Relaxed structures: Fm-3m VH2(111) on Pnma Pd3B(001)

11 cells of VH2(111) on 2 of Pd3B(001), with [2-31] along [010]; the film is strained by +3.9% and −3.7% in the plane and +0.0% along its normal. The learned potential PET-MAD placed the film on the substrate, for up to three pairs of terminations. DFT then relaxed up to 6 Å on each side of the interface, with the rest of the substrate held and the rest of the film rigid, and the same atoms of each slab alone.

The interface (20 B, 88 H, 60 Pd and 44 V atoms), relaxed in r2SCAN+rVV10:
212
Lattice="0 7.6083 0 -10.9473 0 0 0 0 33.6" pbc="T T F"
Pd -7.976 1.903 6.58
Pd -2.502 1.903 6.58
Pd -6.515 4.304 6.582
Pd -1.041 4.304 6.582
Pd -6.513 7.111 6.585
Pd -1.039 7.111 6.585
B -10.539 5.708 6.656
B -5.065 5.708 6.656
Pd -9.2 4.311 7.213
Pd -3.726 4.311 7.213
Pd -9.199 7.102 7.211
Pd -3.725 7.102 7.211
Pd -10.727 1.903 7.377
Pd -5.253 1.903 7.377
B -7.666 5.708 7.783
B -2.192 5.708 7.783
B -8.878 1.9 8.4
B -3.404 1.9 8.4
Pd -5.717 5.704 8.892
Pd -0.243 5.704 8.892
Pd -7.258 0.547 9.001
Pd -1.785 0.547 9.001
Pd -7.258 3.254 9
Pd -1.784 3.254 9
Pd -9.982 0.536 9.708
Pd -4.508 0.536 9.708
Pd -9.982 3.266 9.709
Pd -4.509 3.266 9.709
Pd -8.437 5.704 9.774
Pd -2.964 5.704 9.774
B -6.08 1.902 10.234
B -0.607 1.902 10.234
B -10.344 5.707 10.873
B -4.87 5.707 10.873
Pd -8.002 1.902 11.314
Pd -2.529 1.902 11.314
Pd -6.458 4.346 11.399
Pd -0.985 4.346 11.399
Pd -6.458 7.066 11.399
Pd -0.985 7.066 11.399
Pd -9.193 4.342 12.111
Pd -3.706 4.342 12.09
Pd -9.192 7.063 12.118
Pd -3.718 7.076 12.092
Pd -10.744 1.905 12.202
Pd -5.275 1.897 12.194
B -7.614 5.701 12.621
B -2.119 5.705 12.558
B -8.815 1.903 13.275
B -3.344 1.906 13.262
Pd -5.683 5.711 13.709
Pd -0.212 5.716 13.746
Pd -1.771 0.568 13.834
Pd -7.234 0.532 13.872
Pd -7.252 3.257 13.853
Pd -1.769 3.277 13.909
Pd -4.521 0.543 14.501
Pd -9.944 0.553 14.514
Pd -9.995 3.27 14.525
Pd -4.501 3.267 14.462
Pd -2.96 5.732 14.53
Pd -8.352 5.7 14.622
B -6.102 1.924 15.064
B -0.619 1.883 15.068
B -10.233 5.561 15.614
B -4.911 5.728 15.631
Pd -7.806 1.809 16.326
Pd -6.34 4.315 16.326
Pd -0.874 7.12 16.287
Pd -2.308 1.922 16.372
Pd -0.765 4.315 16.534
B -2.224 5.699 16.521
Pd -6.407 7.05 16.474
Pd -3.643 4.307 16.807
Pd -3.671 7.102 16.842
Pd -5.037 1.919 16.879
Pd -9.002 4.172 16.899
Pd -9.225 6.983 16.892
Pd -10.565 1.834 16.971
B -7.631 5.65 17.432
H -1.391 1.274 18.316
H -7.326 2.605 18.345
H -9.242 0.599 18.419
H -10.332 3.39 18.412
H -0.366 6.173 18.439
H -6.285 7.498 18.404
H -2.467 3.966 18.474
H -5.349 4.658 18.503
H -4.359 1.948 18.568
H -3.379 6.857 18.604
H -8.296 5.465 18.753
V -2.042 5.67 18.963
V -0.018 0.179 19.095
V -8.973 2.281 19.107
V -1.073 2.906 19.059
V -7.026 4.272 19.114
V -2.989 0.9 19.155
V -6.061 1.484 19.191
V -10.08 5.051 19.179
V -5.036 6.335 19.171
V -7.893 7.107 19.201
V -4.091 3.582 19.256
H -4.683 0.405 19.73
H -7.714 1.169 19.748
H -10.656 1.842 19.709
H -2.7 2.53 19.742
H -5.752 3.151 19.744
H -8.711 3.919 19.736
H -0.778 4.568 19.678
H -3.677 5.257 19.711
H -9.638 6.7 19.738
H -1.689 7.332 19.655
H -6.66 5.925 19.78
H -0.041 0.134 20.902
H -3.021 0.807 20.934
H -9.008 2.206 20.914
H -1.046 2.898 20.889
H -7.037 4.277 20.935
H -10.016 4.978 20.947
H -2.04 5.669 20.854
H -5.008 6.34 20.947
H -6.016 1.498 20.973
H -4.032 3.572 21.014
H -8.005 7.027 20.976
V -4.689 0.382 21.541
V -7.691 1.087 21.549
V -10.67 1.784 21.515
V -2.693 2.458 21.549
V -5.718 3.162 21.549
V -8.706 3.854 21.541
V -0.736 4.552 21.514
V -3.685 5.239 21.531
V -9.683 6.629 21.543
V -1.699 7.309 21.509
V -6.681 5.915 21.553
H -9.355 0.67 22.139
H -1.371 1.343 22.138
H -4.369 2.038 22.145
H -7.379 2.738 22.14
H -10.363 3.43 22.139
H -2.377 4.117 22.133
H -5.353 4.807 22.144
H -8.359 5.501 22.14
H -0.395 6.194 22.133
H -3.355 6.886 22.132
H -6.356 7.572 22.147
H -4.697 0.351 23.35
H -7.682 1.043 23.35
H -10.668 1.734 23.35
H -2.706 2.426 23.35
H -5.692 3.118 23.35
H -8.678 3.809 23.35
H -0.716 4.501 23.35
H -3.701 5.193 23.35
H -6.687 5.884 23.35
H -9.673 6.576 23.35
H -1.711 7.268 23.35
V -9.344 0.623 23.947
V -1.382 1.315 23.947
V -4.368 2.006 23.947
V -7.353 2.698 23.947
V -10.339 3.39 23.947
V -2.377 4.081 23.947
V -5.363 4.773 23.947
V -8.349 5.465 23.947
V -0.387 6.156 23.947
V -3.373 6.848 23.947
V -6.358 7.54 23.947
H -0.06 0.203 24.559
H -3.046 0.895 24.559
H -6.032 1.587 24.559
H -9.017 2.278 24.559
H -1.056 2.97 24.559
H -4.041 3.662 24.559
H -7.027 4.353 24.559
H -10.012 5.045 24.559
H -2.051 5.737 24.559
H -5.036 6.428 24.559
H -8.022 7.12 24.559
H -9.35 0.609 25.77
H -1.388 1.301 25.77
H -4.373 1.993 25.77
H -7.359 2.684 25.77
H -10.345 3.376 25.77
H -2.383 4.067 25.77
H -5.369 4.759 25.77
H -8.354 5.451 25.77
H -0.393 6.143 25.77
H -3.378 6.834 25.77
H -6.364 7.526 25.77
V -0.071 0.201 26.308
V -3.057 0.893 26.308
V -6.042 1.584 26.308
V -9.028 2.276 26.308
V -1.066 2.967 26.308
V -4.052 3.659 26.308
V -7.038 4.351 26.308
V -10.023 5.043 26.308
V -2.062 5.734 26.308
V -5.047 6.426 26.308
V -8.033 7.117 26.308
H -4.714 0.44 27.088
H -7.7 1.132 27.088
H -10.685 1.824 27.088
H -2.724 2.515 27.088
H -5.709 3.207 27.088
H -8.695 3.899 27.088
H -0.733 4.59 27.088
H -3.719 5.282 27.088
H -6.704 5.974 27.088
H -9.69 6.665 27.088
H -1.728 7.357 27.088

The strained slab of Fm-3m VH2(111) alone (88 H and 44 V atoms), relaxed in r2SCAN+rVV10:
132
Lattice="0 7.6083 0 -10.9473 0 0 0 0 22.4" pbc="T T F"
H -9.333 0.621 6.802
H -1.372 1.312 6.802
H -4.357 2.004 6.802
H -7.343 2.696 6.802
H -10.329 3.388 6.802
H -2.367 4.079 6.802
H -5.353 4.771 6.802
H -8.338 5.462 6.802
H -0.376 6.154 6.802
H -3.362 6.846 6.802
H -6.348 7.537 6.802
V -0.049 0.184 7.63
V -3.034 0.875 7.63
V -6.02 1.567 7.63
V -9.006 2.259 7.63
V -1.044 2.95 7.63
V -4.03 3.642 7.63
V -7.015 4.333 7.63
V -10.001 5.025 7.63
V -2.039 5.717 7.63
V -5.025 6.409 7.63
V -8.01 7.1 7.63
H -4.699 0.463 8.168
H -7.685 1.155 8.168
H -10.671 1.846 8.168
H -2.709 2.538 8.168
H -5.694 3.229 8.168
H -8.68 3.921 8.168
H -0.718 4.613 8.168
H -3.704 5.304 8.168
H -6.69 5.996 8.168
H -9.675 6.688 8.168
H -1.713 7.379 8.168
H -0.047 0.146 9.381
H -3.033 0.838 9.381
H -6.018 1.53 9.381
H -9.004 2.221 9.381
H -1.042 2.913 9.381
H -4.028 3.605 9.381
H -7.013 4.296 9.381
H -9.999 4.988 9.381
H -2.037 5.68 9.381
H -5.023 6.371 9.381
H -8.009 7.063 9.381
V -4.698 0.42 9.992
V -7.683 1.111 9.992
V -10.669 1.803 9.992
V -2.708 2.495 9.992
V -5.693 3.186 9.992
V -8.679 3.878 9.992
V -0.717 4.57 9.992
V -3.703 5.261 9.992
V -6.688 5.953 9.992
V -9.674 6.645 9.992
V -1.712 7.336 9.992
H -9.345 0.687 10.594
H -1.384 1.378 10.594
H -4.37 2.07 10.594
H -7.355 2.762 10.594
H -10.341 3.453 10.594
H -2.379 4.145 10.594
H -5.365 4.837 10.594
H -8.35 5.528 10.594
H -0.389 6.22 10.594
H -3.374 6.912 10.594
H -6.36 7.603 10.594
H -4.695 0.38 11.805
H -7.68 1.072 11.805
H -10.666 1.764 11.805
H -2.704 2.455 11.805
H -5.69 3.147 11.805
H -8.675 3.839 11.805
H -0.714 4.53 11.805
H -3.699 5.222 11.805
H -6.685 5.914 11.805
H -9.671 6.605 11.805
H -1.709 7.297 11.805
V -9.342 0.652 12.402
V -1.38 1.344 12.402
V -4.366 2.035 12.402
V -7.351 2.727 12.402
V -10.337 3.419 12.402
V -2.375 4.111 12.402
V -5.361 4.802 12.402
V -8.347 5.494 12.402
V -0.385 6.186 12.402
V -3.371 6.877 12.402
V -6.356 7.569 12.402
H -0.058 0.233 13.014
H -3.044 0.924 13.014
H -6.03 1.616 13.014
H -9.015 2.308 13.014
H -1.054 2.999 13.014
H -4.039 3.691 13.014
H -7.025 4.383 13.014
H -10.011 5.074 13.014
H -2.049 5.766 13.014
H -5.034 6.458 13.014
H -8.02 7.149 13.014
H -9.348 0.638 14.225
H -1.386 1.33 14.225
H -4.372 2.022 14.225
H -7.357 2.713 14.225
H -10.343 3.405 14.225
H -2.381 4.097 14.225
H -5.367 4.788 14.225
H -8.352 5.48 14.225
H -0.391 6.172 14.225
H -3.376 6.863 14.225
H -6.362 7.555 14.225
V -0.069 0.23 14.763
V -3.055 0.922 14.763
V -6.04 1.613 14.763
V -9.026 2.305 14.763
V -1.064 2.997 14.763
V -4.05 3.688 14.763
V -7.036 4.38 14.763
V -10.021 5.072 14.763
V -2.06 5.763 14.763
V -5.045 6.455 14.763
V -8.031 7.147 14.763
H -4.712 0.47 15.543
H -7.698 1.161 15.543
H -10.683 1.853 15.543
H -2.722 2.545 15.543
H -5.707 3.236 15.543
H -8.693 3.928 15.543
H -0.731 4.62 15.543
H -3.717 5.311 15.543
H -6.702 6.003 15.543
H -9.688 6.695 15.543
H -1.726 7.386 15.543
